Relaxed surfaces of NiRuW2 (P4/mmm)

Miller indices refer to the conventional cell with roughly a = 3.8 Å, c = 3.8 Å. A slab's termination, or an adsorbate's site, needn't be the most stable one. Unless it was free, the lattice is the bulk crystal's, which may come from another functional.

A (111) slab (7 Ni, 7 Ru and 14 W atoms), relaxed in r2SCAN:
28
Lattice="5.3908 0 0 2.6954 4.6773 0 0 0 27.9569" pbc="T T F"
Ni 5.391 3.15 7.438
Ru 2.695 3.183 7.411
W 1.354 0.825 7.462
W 4.037 0.825 7.462
W 4.044 3.901 9.533
W 6.738 3.901 9.533
Ni 2.695 1.546 9.601
Ru 5.391 1.557 9.576
Ru 2.695 0.017 11.784
Ni 5.391 0.018 11.773
W 4.043 2.367 11.784
W 6.738 2.367 11.784
W 1.348 0.803 13.978
W 4.043 0.803 13.978
Ru 2.695 3.141 13.978
Ni 5.391 3.141 13.978
Ni 2.695 1.588 16.184
Ru 5.391 1.589 16.173
W 4.043 3.915 16.173
W 6.738 3.915 16.173
Ru 2.695 0.048 18.381
Ni 5.391 0.06 18.356
W 4.044 2.382 18.424
W 6.738 2.382 18.424
W 1.341 0.781 20.495
W 4.049 0.781 20.495
Ru 2.695 3.1 20.546
Ni 5.391 3.133 20.519

A (101) slab (6 Ni, 6 Ru and 12 W atoms), relaxed in r2SCAN with the first 8 atoms held:
24
Lattice="3.8119 0 0 0 5.3983 0 0 0 29.5853" pbc="T T F"
W 0 0.023 12.768
Ni 0 2.722 12.768
Ru 1.906 1.376 14.118
W 1.906 4.075 14.118
Ni 0 0.03 15.467
W 0 2.729 15.467
W 1.906 1.383 16.817
Ru 1.906 4.083 16.817
Ni 0 2.749 7.543
W 0 0.045 7.596
Ru 1.906 1.298 8.66
W 1.906 4.004 8.685
W 0 2.714 10.088
Ni 0 5.385 10.071
W 1.906 1.36 11.401
Ru 1.906 4.052 11.416
W 0 0.051 18.16
Ni 0 2.751 18.192
Ru 1.906 1.425 19.55
W 1.906 4.094 19.532
Ni 0 0.098 20.846
W 0 2.794 20.944
W 1.906 1.357 22.036
Ru 1.906 4.124 22.106

A (110) slab (6 Ni, 6 Ru and 12 W atoms), relaxed in r2SCAN with the first 8 atoms held:
24
Lattice="3.8225 0 0 0 5.3908 0 0 0 29.5647" pbc="T T F"
W 1.911 1.348 12.761
W 1.911 4.043 12.761
Ru 0 0 14.108
Ni 0 2.695 14.108
W 1.911 1.348 15.456
W 1.911 4.043 15.456
Ni 0 0 16.804
Ru 0 2.695 16.804
W 1.911 1.354 7.482
W 1.911 4.037 7.482
Ru 0 0 8.604
Ni 0 2.695 8.692
W 1.911 1.355 10.037
W 1.911 4.036 10.037
Ni 0 0 11.397
Ru 0 2.695 11.426
W 1.911 1.346 18.144
W 1.911 4.045 18.144
Ru 0 0 19.483
Ni 0 2.695 19.47
W 1.911 1.357 20.86
W 1.911 4.034 20.86
Ni 0 0 22.019
Ru 0 2.695 22.008

A (212) slab (18 Ni, 18 Ru and 36 W atoms), relaxed in r2SCAN:
72
Lattice="5.3983 0 0 0.0151 16.1749 0 0 0 26.1897" pbc="T T F"
Ni 2.843 0.989 7.512
W 0.131 1.041 7.621
Ru 1.408 3.208 8.066
W 4.088 3.178 8.102
Ru 4.139 11.305 8.095
W 1.475 11.335 8.211
Ni 0.041 5.395 8.73
W 2.753 5.39 8.747
W 5.408 13.434 8.678
Ni 2.719 13.502 8.739
Ru 1.352 15.709 9.211
W 1.36 7.642 9.349
Ru 4.044 7.641 9.304
W 4.061 15.721 9.263
W 5.382 9.879 9.848
W 2.687 1.805 9.873
Ni 2.681 9.883 9.924
Ni 5.383 1.801 9.95
W 1.363 4.055 10.549
Ru 1.34 12.131 10.548
W 4.056 12.136 10.533
Ru 4.053 4.033 10.57
W 5.403 6.32 11.148
Ni 2.698 6.29 11.194
Ni 0.026 14.379 11.191
W 2.738 14.391 11.198
W 1.384 0.45 11.79
Ru 4.07 0.458 11.816
Ru 1.369 8.545 11.802
W 4.09 8.558 11.785
Ni 0.026 10.787 12.45
W 0.043 2.684 12.488
Ni 2.727 2.692 12.468
W 2.731 10.778 12.477
Ru 1.376 4.95 13.095
W 4.075 4.95 13.095
W 1.383 13.037 13.095
Ru 4.083 13.037 13.095
Ni 0.025 7.207 13.721
W 2.709 7.215 13.701
W 0.036 15.296 13.713
Ni 2.741 15.287 13.74
W 4.06 1.342 14.404
Ru 1.383 1.354 14.388
W 1.367 9.449 14.4
Ru 4.08 9.441 14.373
Ni 0.054 3.609 14.995
W 2.747 3.579 15.042
W 0.029 11.683 14.992
Ni 2.741 11.695 14.999
W 1.389 5.844 15.641
Ru 4.097 5.866 15.62
Ru 1.427 13.943 15.642
W 4.109 13.938 15.657
Ni 2.767 8.098 16.239
Ni 0.071 0.016 16.266
W 2.768 0.021 16.342
W 0.065 8.095 16.317
W 1.392 2.257 16.841
Ru 4.106 2.258 16.886
W 4.104 10.353 16.927
Ru 1.415 10.365 16.978
W 5.397 4.509 17.443
Ni 2.711 4.505 17.459
Ni 0.048 12.572 17.451
W 2.757 12.64 17.511
W 1.292 14.739 17.979
Ru 1.344 6.691 18.124
W 4.063 6.721 18.088
Ru 4.026 14.768 18.095
W 2.621 8.858 18.569
Ni 5.307 8.91 18.678
